Relaxed structures from a DFT study of the asymmetric 50° grain boundary (1 2 -5)/(-1 1 -4) in Os2Al3-type Ru2Al3

They can include metastable forms and reference structures, such as a clean host or a free molecule. Learned potentials proposed many of the starting structures, and made any amorphous part.

A form of the boundary (150 Al and 100 Ru atoms), relaxed in r2SCAN:
250
Lattice="8.6425 0 -0.0046 3.2257 12.6292 -0.0019 -4.2667 -1.5417 31.6796" pbc="T T T"
Al 7.291 3.142 0.019
Ru 4.959 4.382 0.003
Al 2.824 5.719 0.03
Ru 6.892 8.247 -0.005
Al 8.763 12.053 0.03
Ru 0.972 1.907 0.064
Al 6.869 10.481 1.148
Ru 5.513 1.62 1.246
Al 0.945 4.132 1.212
Al 5.114 6.727 1.218
Ru 2.776 7.945 1.182
Al 9.291 9.292 1.217
Al 7.837 0.399 1.25
Al 3.378 2.923 1.293
Ru 7.459 5.455 1.298
Ru 4.769 11.794 1.318
Ru 3.294 5.154 2.424
Al 7.418 7.716 2.356
Al 2.971 10.316 2.389
Al 1.506 1.372 2.454
Al 9.786 6.465 2.491
Ru 5.312 9.058 2.539
Ru 9.279 11.499 2.456
Al 3.909 0.154 2.574
Ru 8.005 2.705 2.612
Al 5.682 3.941 2.553
Al 3.46 7.43 3.606
Ru 9.765 8.729 3.581
Ru 3.89 2.41 3.695
Al 1.703 3.686 3.734
Ru 5.83 6.29 3.719
Al 7.658 10.054 3.667
Ru -0.054 -0.03 3.821
Al 6.246 1.162 3.811
Al 7.967 4.912 3.795
Al 5.292 11.232 3.85
Al 8.206 7.362 4.823
Ru 3.495 9.744 4.807
Al 4.011 4.719 4.858
Ru 1.567 5.899 4.905
Al 9.995 11.136 4.913
Al 2.287 0.989 5.03
Al 5.677 8.521 4.954
Ru 7.623 12.174 5.042
Al 8.499 2.209 5.069
Ru 6.37 3.569 5.285
Al 4.704 1.825 5.965
Al 6.383 5.986 6.029
Ru 4.066 6.982 6.021
Al 1.925 8.262 6.039
Al 3.588 11.905 6.123
Ru 2.162 3.236 6.166
Al 8.177 9.802 6.367
Ru 7.012 0.726 6.497
Al 8.553 4.574 6.643
Al 4.335 9.589 7.072
Ru 8.638 7.225 7.248
Al 2.142 5.894 7.382
Ru 1.88 10.345 7.445
Al 6.26 11.746 7.384
Al 0.487 1.729 7.65
Al 4.197 3.727 7.63
Al 5.267 7.374 7.974
Ru 4.731 0.865 8.239
Ru 6.213 5.048 8.244
Al 6.555 2.585 8.325
Ru 6.784 9.301 8.326
Ru 3.972 12.021 8.507
Ru 1.875 3.739 8.632
Ru 2.904 8.009 8.589
Al 8.509 11.131 8.802
Al 7.499 6.898 9.284
Al 7.187 0.188 9.377
Al 2.504 1.335 9.4
Al 3.601 5.616 9.53
Al 9.358 8.687 9.5
Al 8.294 4.325 9.619
Al 4.584 9.746 9.612
Ru 4.37 3.173 10.093
Ru 6.413 11.604 10.117
Ru 0.19 1.948 10.251
Ru 1.171 6.248 10.271
Ru 5.361 7.349 10.326
Ru 2.263 10.452 10.292
Al 4.825 0.777 10.755
Al 5.928 4.968 10.845
Al 6.972 9.242 10.851
Al 0.839 -0.438 11.179
Al 1.937 3.797 11.222
Al 2.945 8.015 11.226
Al 6.669 2.53 11.432
Al 8.799 10.994 11.563
Al 7.704 6.768 11.762
Ru 2.668 1.361 11.968
Ru 3.727 5.55 12.025
Ru 7.146 0.192 12.142
Ru 4.79 9.769 12.057
Ru 8.213 4.366 12.202
Ru 9.276 8.628 12.206
Al 4.276 3.172 12.619
Al 6.39 11.616 12.63
Al 5.275 7.398 12.778
Al 0.299 1.946 12.977
Al 1.378 6.167 12.99
Al 2.436 10.394 13.01
Al 5.034 0.732 13.448
Al 6.095 4.939 13.502
Al 7.164 9.169 13.513
Ru 1.008 -0.468 13.824
Ru 2.089 3.734 13.802
Ru 3.12 7.96 13.851
Ru 6.61 2.562 14.065
Ru 8.761 10.997 14.105
Ru 7.679 6.78 14.181
Al 2.597 1.365 14.468
Al 3.657 5.578 14.51
Al 4.725 9.786 14.54
Al -1.323 0.142 14.865
Al -0.245 4.331 14.858
Al 0.812 8.575 14.92
Al 4.493 3.114 15.31
Al 6.629 11.544 15.332
Al 5.541 7.333 15.398
Ru 0.455 1.911 15.663
Ru 1.522 6.135 15.679
Ru 2.59 10.346 15.702
Ru 4.994 0.741 15.975
Ru 6.062 4.952 15.998
Ru 7.13 9.176 16.015
Al 0.956 -0.457 16.346
Al 2.043 3.754 16.279
Al 3.092 7.973 16.368
Al 6.773 2.512 16.757
Al 7.83 6.756 16.82
Al 8.907 10.946 16.813
Al 2.86 1.301 17.137
Al 3.928 5.509 17.168
Al 4.988 9.722 17.209
Ru -0.095 4.307 17.496
Ru -1.177 0.09 17.572
Ru 0.974 8.525 17.613
Ru 4.465 3.127 17.827
Ru 5.496 7.353 17.875
Ru 6.577 11.555 17.853
Al 0.421 1.918 18.165
Al 1.49 6.148 18.175
Al 2.551 10.355 18.229
Al 5.149 0.693 18.667
Al 6.207 4.92 18.687
Al 7.285 9.141 18.7
Al 2.309 3.689 18.899
Al 1.195 -0.529 19.047
Al 3.309 7.915 19.058
Ru -1.691 2.459 19.471
Ru -0.628 6.721 19.475
Ru 0.439 10.895 19.535
Ru 2.795 1.318 19.621
Ru 3.858 5.537 19.653
Ru 4.917 9.726 19.71
Al -0.119 4.319 19.915
Al -1.215 0.093 20.114
Al 0.915 8.558 20.245
Al 4.64 3.072 20.451
Al 5.648 7.29 20.455
Al 6.746 11.525 20.499
Al 0.613 1.845 20.826
Al 1.656 6.119 20.833
Al 2.76 10.31 20.923
Ru 5.322 0.636 21.385
Ru 2.224 3.738 21.351
Ru 6.414 4.839 21.407
Ru 7.394 9.139 21.426
Ru 1.171 -0.517 21.561
Ru 3.215 7.914 21.585
Al 3.001 1.341 22.065
Al 3.984 5.471 22.148
Al -0.71 6.762 22.058
Al -1.774 2.4 22.178
Al 5.081 9.752 22.277
Al 0.398 10.899 22.3
Al 0.086 4.189 22.394
Al -0.925 -0.044 22.875
Ru 5.71 7.349 23.045
Ru 4.681 3.078 23.089
Ru 3.613 -0.934 23.17
Ru 0.8 1.786 23.351
Ru 1.372 6.039 23.433
Al 1.03 8.502 23.352
Ru 2.854 10.222 23.439
Al 2.318 3.713 23.703
Al 3.388 7.36 24.047
Al 7.098 9.358 24.027
Ru 5.705 0.742 24.233
Al 1.325 -0.659 24.294
Al 5.443 5.193 24.295
Ru -1.054 3.862 24.429
Al 3.249 1.499 24.605
Al -0.968 6.514 25.034
Ru 0.572 10.361 25.18
Al -0.593 1.285 25.31
Ru 5.422 7.851 25.512
Al 3.997 -0.818 25.554
Al 5.659 2.825 25.639
Al 1.201 5.101 25.649
Ru 3.519 4.105 25.657
Al 2.881 9.263 25.712
Ru 1.215 7.518 26.393
Ru -0.038 -1.087 26.635
Al -0.914 8.878 26.608
Al 5.298 10.098 26.648
Al 1.908 2.567 26.724
Al -2.41 -0.049 26.764
Ru 6.018 5.188 26.772
Al 3.574 6.368 26.82
Ru 4.09 1.343 26.87
Al -0.621 3.725 26.855
Al 2.292 -0.145 27.827
Al -0.382 6.175 27.882
Al 5.882 7.401 27.944
Al 1.339 9.925 27.866
Ru 7.639 11.117 27.857
Al -0.074 1.033 28.01
Ru 1.755 4.797 27.958
Ru 3.695 8.678 27.982
Ru -2.18 2.358 28.097
Al 4.124 3.657 28.071
Ru 2.272 2.029 29.138
Al 1.903 7.146 29.124
Ru -0.421 8.382 29.065
Al 3.675 10.933 29.103
Ru -1.695 -0.412 29.222
Al -2.201 4.622 29.186
Al 6.078 9.715 29.223
Al 4.614 0.771 29.289
Al 0.166 3.372 29.321
Ru 4.291 5.933 29.253
Ru 2.816 -0.707 30.359
Ru 0.126 5.633 30.379
Al 4.207 8.165 30.385
Ru 2.072 9.467 30.432
Al -0.253 10.688 30.427
Al 0.716 0.606 30.529
Al -1.707 1.795 30.461
Ru 4.809 3.142 30.496
Al 2.471 4.36 30.459
Al 6.64 6.955 30.466
Al -1.178 -0.965 31.648
Al 4.761 5.368 31.647
Ru 6.612 9.18 31.614
Al 0.293 7.945 31.659
